Relaxed structures: TiN(001) on TaN-ended Ta2N(−12−11) (ε-Fe2N structure)

The metal film is strained to fit the substrate, and the learned potential PET-MAD placed it. DFT then relaxed the substrate's upper half and the film's two nearest planes, with the rest of the film rigid.

The substrate's slab alone (24 N and 48 Ta atoms), relaxed in r2SCAN+rVV10:
72
Lattice="5.7922 7.0747 0 -8.6411 7.0747 0 0 0 27.6079" pbc="T T F"
N -0.527 0.43 5.5
N -1.951 7.505 5.5
N -0.261 4.167 6.297
Ta -7.742 6.339 6.347
Ta -0.525 6.339 6.347
N -5.561 6.509 6.298
N 1.656 6.509 6.298
N -1.685 11.241 6.297
Ta -2.348 4.039 6.504
Ta -5.846 8.58 6.499
Ta 1.37 8.58 6.499
Ta -3.772 11.113 6.504
Ta -0.062 2.023 6.606
Ta -3.421 6.739 6.606
Ta 3.796 6.739 6.606
Ta -1.487 9.098 6.606
Ta -5.412 4.431 6.736
Ta 1.805 4.431 6.736
N -5.324 10.266 7.622
N 1.892 10.266 7.622
Ta -2.381 1.95 8.574
Ta -0.414 4.303 8.619
Ta -5.725 6.631 8.619
Ta 1.492 6.631 8.619
Ta -3.805 9.024 8.574
Ta -1.838 11.378 8.619
N -0.253 2.177 8.788
N -3.608 6.893 8.788
N 3.608 6.893 8.788
N -1.678 9.251 8.788
Ta -0.047 0.038 8.975
Ta 1.884 2.397 8.974
Ta -3.403 4.754 8.974
Ta 3.814 4.754 8.974
Ta -1.471 7.113 8.975
Ta 0.46 9.472 8.974
N -7.213 5.905 9.959
N 0.004 5.905 9.959
Ta -0.452 2.338 10.933
Ta -5.747 4.704 10.924
Ta 1.47 4.704 10.924
Ta -3.807 7.055 10.933
Ta 3.41 7.055 10.933
Ta -1.876 9.412 10.933
N 1.69 2.588 11.161
N -3.629 4.906 11.161
N 3.587 4.906 11.161
N 0.265 9.663 11.161
Ta -3.387 2.772 11.309
Ta -1.484 5.171 11.288
Ta -6.787 7.508 11.289
Ta 0.429 7.508 11.289
Ta -4.811 9.847 11.309
Ta -2.909 12.245 11.288
N -3.304 8.611 12.316
N 3.912 8.611 12.316
Ta -1.786 7.37 13.18
Ta 5.43 7.369 13.18
Ta 1.486 2.688 13.253
Ta -3.767 5.086 13.253
Ta 3.45 5.086 13.253
Ta 0.062 9.762 13.253
Ta -1.372 3.214 13.462
Ta -6.682 5.47 13.458
Ta 0.535 5.47 13.458
Ta -4.846 7.783 13.465
Ta 2.37 7.783 13.465
Ta -2.796 10.288 13.462
N -1.635 5.28 13.637
N -6.924 7.634 13.636
N 0.293 7.634 13.636
N -3.059 12.355 13.637

The strained film alone (48 N and 48 Ti atoms), relaxed in r2SCAN+rVV10:
96
Lattice="5.7922 7.0747 0 -8.6411 7.0747 0 0 0 27.6079" pbc="T T F"
N 0.244 3.342 15.812
N -1.916 5.111 15.812
N 2.175 5.701 15.812
N -4.077 6.88 15.812
N 0.015 7.469 15.812
N 4.106 8.059 15.812
N -6.237 8.649 15.812
N -2.146 9.238 15.812
N 1.945 9.828 15.812
N -4.306 11.007 15.812
N -0.215 11.596 15.812
N -2.375 13.365 15.812
Ti 0.359 1.279 15.974
Ti -1.801 3.048 15.974
Ti 2.29 3.637 15.974
Ti -3.961 4.816 15.974
Ti 0.13 5.406 15.974
Ti 4.221 5.995 15.974
Ti -6.122 6.585 15.974
Ti -2.031 7.175 15.974
Ti 2.06 7.764 15.974
Ti -4.191 8.943 15.974
Ti -0.1 9.533 15.974
Ti -2.26 11.302 15.974
N 0.359 1.279 17.988
N -1.801 3.048 17.988
Ti 0.244 3.343 17.993
N 2.29 3.638 17.988
N -3.962 4.817 17.988
Ti -1.916 5.112 17.993
N 0.129 5.406 17.988
Ti 2.175 5.701 17.993
N 4.22 5.996 17.988
N -6.122 6.585 17.988
Ti -4.076 6.88 17.993
N -2.031 7.175 17.988
Ti 0.015 7.47 17.993
N 2.06 7.765 17.988
Ti 4.106 8.059 17.993
Ti -6.237 8.649 17.993
N -4.191 8.944 17.988
Ti -2.146 9.239 17.993
N -0.1 9.533 17.988
Ti 1.946 9.828 17.993
Ti -4.306 11.007 17.993
N -2.26 11.302 17.988
Ti -0.215 11.597 17.993
Ti -2.375 13.365 17.993
Ti 0.359 1.279 20.133
Ti -1.802 3.047 20.133
N 0.244 3.342 20.133
Ti 2.289 3.637 20.133
Ti -3.962 4.816 20.133
N -1.917 5.111 20.133
Ti 0.129 5.406 20.133
N 2.174 5.7 20.133
Ti 4.22 5.995 20.133
Ti -6.122 6.585 20.133
N -4.077 6.879 20.133
Ti -2.031 7.174 20.133
N 0.014 7.469 20.133
Ti 2.06 7.764 20.133
N 4.105 8.059 20.133
N -6.237 8.648 20.133
Ti -4.192 8.943 20.133
N -2.146 9.238 20.133
Ti -0.1 9.533 20.133
N 1.945 9.827 20.133
N -4.306 11.006 20.133
Ti -2.261 11.301 20.133
N -0.215 11.596 20.133
N -2.376 13.365 20.133
N 0.359 1.279 22.245
N -1.802 3.047 22.245
Ti 0.244 3.342 22.245
N 2.289 3.637 22.245
N -3.962 4.816 22.245
Ti -1.917 5.111 22.245
N 0.129 5.406 22.245
Ti 2.174 5.7 22.245
N 4.22 5.995 22.245
N -6.122 6.585 22.245
Ti -4.077 6.879 22.245
N -2.031 7.174 22.245
Ti 0.014 7.469 22.245
N 2.06 7.764 22.245
Ti 4.105 8.059 22.245
Ti -6.237 8.648 22.245
N -4.192 8.943 22.245
Ti -2.146 9.238 22.245
N -0.1 9.533 22.245
Ti 1.945 9.827 22.245
Ti -4.306 11.006 22.245
N -2.261 11.301 22.245
Ti -0.215 11.596 22.245
Ti -2.376 13.365 22.245
